Relaxed surfaces of CuLiO2 (C2/m)

Miller indices refer to the conventional cell with roughly a = 5.7 Å, b = 2.7 Å, c = 5.6 Å, beta = 120.7°. A slab's termination, or an adsorbate's site, needn't be the most stable one. Unless it was free, the lattice is the bulk crystal's, which may come from another functional.

A (100) slab (7 Cu, 7 Li and 14 O atoms), relaxed in r2SCAN+U:
28
Lattice="2.6989 0 0 0 5.6525 0 0 0 30.4284" pbc="T T F"
O 0 5.272 7.235
Cu 1.349 4.237 7.863
Li 0 1.294 8.165
O 0 3.2 8.577
O 1.349 0.959 9.625
Li 1.349 2.856 10.292
Cu 0 0.002 10.407
O 1.349 4.704 11.191
O 0 2.41 11.946
Cu 1.349 1.505 12.785
Li 0 4.304 12.799
O 0 0.592 13.624
O 1.349 3.883 14.369
Li 1.349 0.153 15.214
Cu 0 2.979 15.214
O 1.349 2.076 16.06
O 0 5.367 16.804
Li 0 1.655 17.63
Cu 1.349 4.453 17.643
O 0 3.549 18.482
O 1.349 1.255 19.238
Cu 0 0.304 20.022
Li 1.349 3.103 20.136
O 1.349 5 20.804
O 0 2.759 21.851
Li 0 4.665 22.264
Cu 1.349 1.722 22.565
O 0 0.687 23.193

A (110) slab (14 Cu, 14 Li and 28 O atoms), relaxed in r2SCAN+U:
56
Lattice="5.6525 0 0 -2.6731 5.5565 0 0 0 30.6539" pbc="T T F"
Cu 2.429 5.144 7.698
O 4.722 1.405 7.764
O 0.657 4.632 7.806
Li 2.769 0.957 8.034
Li -1.065 3.481 8.135
O 2.641 3.381 8.299
O 1.032 0.122 8.473
Cu 0.055 1.421 9.311
Cu 1.38 4.157 9.44
O -0.905 2.753 10.129
O 0.454 5.468 10.314
Li -1.418 4.766 10.548
Li 2.871 2.001 10.741
O 0.936 1.303 10.92
O 2.325 3.985 11.013
Cu -0.008 2.645 11.737
Cu 1.448 5.383 11.829
O -0.942 4.004 12.549
O 3.259 1.255 12.581
Li 1.33 0.505 12.958
Li 2.808 3.294 13.016
O 0.874 2.528 13.35
O 2.405 5.324 13.391
Cu -0.022 3.921 14.13
Cu 4.172 1.164 14.164
O 3.267 2.557 14.937
O -0.906 5.328 14.901
Li 1.338 1.801 15.32
Li 2.825 4.597 15.334
O 0.896 3.841 15.717
O 5.069 1.07 15.753
Cu 4.185 2.477 16.524
Cu -0.009 5.234 16.49
O 1.758 1.075 17.263
O 3.289 3.871 17.304
Li 1.355 3.104 17.638
Li -0.147 0.337 17.696
O -0.548 2.394 18.105
O 0.904 5.143 18.073
Cu 2.715 1.015 18.825
Cu -1.481 3.753 18.917
O 1.838 2.413 19.641
O -2.426 5.095 19.734
Li 1.292 4.397 19.913
Li -0.071 1.632 20.106
O 3.709 0.93 20.34
O -0.585 3.645 20.525
Cu 2.782 2.241 21.214
Cu -1.545 4.977 21.343
O 0.152 0.72 22.181
O 1.522 3.017 22.355
Li -0.424 2.917 22.519
Li 1.394 5.441 22.62
O 3.506 1.766 22.848
O -0.559 4.994 22.89
Cu 1.734 1.254 22.956

A (221) slab (20 Cu, 20 Li and 40 O atoms), relaxed in r2SCAN+U:
80
Lattice="6.3048 0 0 -1.0345 10.8423 0 0 0 24.9791" pbc="T T F"
Li 5.452 7.797 7.43
O 0.595 9.058 7.408
O 4.174 9.27 7.381
Li 2.321 7.983 7.484
Cu -0.681 10.424 7.579
O 1.746 6.122 7.746
O 4.879 6.076 7.757
Cu 0.424 4.999 8.158
Cu 3.559 4.964 8.152
O 1.792 0.436 8.351
O 2.624 3.444 8.537
O 5.776 3.49 8.536
O 5.468 0.597 8.553
Li 4.307 2.162 8.611
Li 1.056 2.171 8.709
Cu 3.769 9.804 9.082
Cu 0.762 9.616 9.158
O 3.293 8.128 9.624
Li 1.908 6.645 9.8
Li 5.059 6.655 9.803
O 0.323 7.969 9.779
O 3.547 5.258 10.045
O 0.409 5.246 10.051
Cu 2.513 3.775 10.351
Cu 5.653 3.793 10.358
Li 6.203 0.762 10.743
O 1.558 2.238 10.696
O 4.694 2.261 10.698
O 3.502 10.282 10.832
Li 3.023 0.786 10.937
O 0.492 10.205 10.882
Cu -0.173 8.574 11.416
Cu 2.89 8.624 11.356
O 5.459 6.949 11.907
O 2.31 6.971 11.909
Li 0.752 5.595 12.03
Li 3.912 5.61 12.006
O 2.295 4.14 12.134
O 5.453 4.144 12.152
Cu 1.316 2.625 12.485
Cu 4.482 2.627 12.494
O 0.345 1.108 12.827
O 3.503 1.113 12.845
Li 4.012 10.5 12.949
Li 0.852 10.485 12.973
O -0.695 9.146 13.072
O 2.454 9.124 13.07
Cu 1.874 7.471 13.623
Cu 4.938 7.521 13.563
Li 2.776 4.467 14.042
O 1.262 5.812 14.147
O 4.273 5.89 14.098
Li -0.404 4.49 14.236
O 1.105 2.992 14.281
O 4.24 3.015 14.284
Cu 0.145 1.46 14.621
Cu 3.286 1.477 14.628
O 5.39 0.006 14.928
O 1.217 10.837 14.934
O 4.441 8.126 15.2
Li -0.295 9.44 15.176
Li 2.856 9.45 15.179
O 1.471 7.967 15.355
Cu 4.002 6.479 15.821
Cu 0.995 6.291 15.897
Li 4.743 3.082 16.27
O 0.022 1.762 16.443
O 3.174 1.809 16.443
Li 1.492 3.09 16.368
O 0.331 4.655 16.426
O 4.006 4.817 16.628
Cu 2.24 0.289 16.827
Cu 5.374 0.254 16.821
O -0.114 10.019 17.222
O 3.019 9.973 17.233
Cu 5.445 5.671 17.4
Li 2.443 8.112 17.496
Li -0.688 8.298 17.549
O 0.59 6.825 17.598
O 4.169 7.037 17.571

A (11-2) slab (14 Cu, 14 Li and 28 O atoms), relaxed in r2SCAN+U:
56
Lattice="6.166 0 0 -1.3529 6.158 0 0 0 27.7999" pbc="T T F"
O 1.663 1.418 7.153
O 0.763 5.013 7.231
Cu -0.705 6.106 7.48
Li 3.419 0.667 7.939
Li 3.106 3.957 8.225
O 5.649 1.158 8.3
O 4.841 4.641 8.438
Cu 1.094 1.927 8.777
Cu 0.426 4.778 8.991
O 2.833 2.35 9.255
O 2.143 5.296 9.371
Li 4.842 2.02 9.986
Li 4.186 5.274 10.156
O 0.658 2.304 10.531
O 0.028 5.232 10.744
Cu 2.337 2.946 10.924
Cu 1.675 5.981 11.002
O 4.694 0.541 11.29
O 4.006 3.598 11.295
Li 0.574 0.567 11.94
Li -0.131 3.594 11.91
O 2.569 0.562 12.603
O 1.89 3.594 12.582
Cu 4.232 1.266 12.918
Cu 3.536 4.312 12.925
O -0.283 1.978 13.257
O -0.99 5.045 13.268
Li 1.742 1.973 13.912
Li 1.037 5.044 13.888
O 3.77 1.973 14.531
O 3.063 5.039 14.543
Cu 5.41 2.705 14.875
Cu 4.713 5.752 14.882
O 1.563 0.298 15.197
O 0.889 3.424 15.218
Li 3.559 0.293 15.86
Li 2.91 3.424 15.89
O 5.605 0.318 16.509
O 4.939 3.419 16.505
Cu 1.105 1.037 16.798
Cu 0.443 4.072 16.876
O 2.752 1.786 17.056
O 2.122 4.714 17.269
Li 4.76 1.744 17.643
Li 4.103 4.997 17.814
O 0.636 1.722 18.429
O -0.053 4.668 18.545
Cu 2.354 2.24 18.809
Cu 1.686 5.091 19.023
O 4.105 2.377 19.361
O 3.297 5.86 19.5
Li -0.326 3.061 19.575
Li 0.714 0.193 19.861
Cu 3.485 0.912 20.32
O 2.016 2.005 20.569
O 1.117 5.6 20.647

A (20-3) slab (14 Cu, 14 Li and 28 O atoms), relaxed in r2SCAN+U:
56
Lattice="5.3978 0 0 1.3494 7.381 0 0 0 27.1585" pbc="T T F"
Li 4.053 0.851 7.305
O 2.727 2.205 7.332
O 5.367 2.214 7.318
Cu 1.348 3.206 7.967
Cu 4.047 3.274 7.961
O 2.677 4.247 8.693
O 5.418 4.262 8.674
O 5.398 7.282 9.025
Li 1.356 5.647 9.145
Li 4.04 5.654 9.15
O 2.699 7.202 9.21
Cu 2.694 0.916 9.784
Cu 5.402 0.912 9.787
O 4.049 1.934 10.494
O 1.349 1.898 10.551
Li 2.701 3.516 10.775
Li 5.395 3.516 10.772
O 1.345 5.121 11.067
O 4.053 5.121 11.061
Cu 2.699 6.143 11.761
Cu 5.397 6.134 11.777
O 1.348 7.15 12.475
O 4.049 7.152 12.472
Li 1.351 1.364 12.625
Li 4.047 1.372 12.615
O 2.7 2.971 12.84
O 5.397 2.969 12.843
Cu 1.35 3.971 13.578
Cu 4.048 3.971 13.58
O 2.698 4.97 14.318
O 5.399 4.972 14.316
Li 1.351 6.57 14.543
Li 4.047 6.578 14.533
O 1.349 0.789 14.686
O 4.049 0.791 14.683
Cu 2.699 1.799 15.398
Cu 5.398 1.807 15.381
O 1.345 2.82 16.097
O 4.053 2.821 16.092
Li 2.697 4.425 16.384
Li 5.401 4.425 16.386
O 4.049 6.044 16.607
O 1.349 6.008 16.664
Cu 2.704 7.026 17.375
Cu 5.393 7.029 17.371
O 2.698 0.74 17.948
Li 1.358 2.288 18.008
Li 4.042 2.295 18.014
O 5.398 0.659 18.134
O 2.721 3.694 18.465
O 5.378 3.68 18.484
Cu 1.351 4.668 19.197
Cu 4.05 4.736 19.192
O 2.67 5.737 19.827
O 5.428 5.728 19.841
Li 1.344 7.09 19.853

A (511) slab (13 Cu, 13 Li and 26 O atoms), relaxed in r2SCAN+U:
52
Lattice="6.2638 0 0 -1.5629 7.1553 0 0 0 25.109" pbc="T T F"
O 0.4 1.131 7.207
Li 5.09 0.019 7.731
Cu 1.887 0.239 7.705
O 5.489 3.513 7.981
O 1.74 6.455 8.053
Cu 0.697 2.532 8.352
Li 3.991 2.508 8.671
O 2.23 1.621 8.805
O 4.384 5.842 8.811
Cu -0.431 4.817 9.199
Li 2.555 5.066 9.263
O 1.029 3.807 9.628
O 4.816 0.998 9.661
Li 3.104 0.031 10.085
Cu 4.682 7.101 10.109
O 3.676 3.291 10.456
O -0.136 6.078 10.532
Li 1.928 2.341 10.917
Cu 5.106 2.256 10.956
O 2.514 5.618 11.243
O 0.281 1.214 11.405
Li 0.772 4.615 11.71
Cu 3.938 4.569 11.736
O 2.919 0.765 12.069
O 5.365 3.534 12.243
Li -0.357 6.873 12.554
Cu 2.775 6.873 12.554
O 1.748 3.057 12.866
O 4.194 5.825 13.04
Li 0.078 1.975 13.399
Cu 3.176 2.021 13.373
O 0.569 5.376 13.704
O 4.599 0.972 13.866
Li 5.185 4.249 14.192
Cu 2.007 4.334 14.153
O 0.985 0.512 14.577
O 3.437 3.3 14.653
Cu 0.868 6.645 15
Li 4.009 6.559 15.024
O 2.297 5.592 15.448
O -0.18 2.783 15.481
Li 4.558 1.524 15.846
Cu 1.28 1.773 15.91
O 2.729 0.748 16.298
O 4.883 4.969 16.304
Li 3.123 4.082 16.438
Cu 0.153 4.059 16.757
O 5.373 0.135 17.056
O 1.624 3.077 17.128
Cu -1.037 6.352 17.404
Li 2.023 6.572 17.378
O 0.449 5.46 17.902
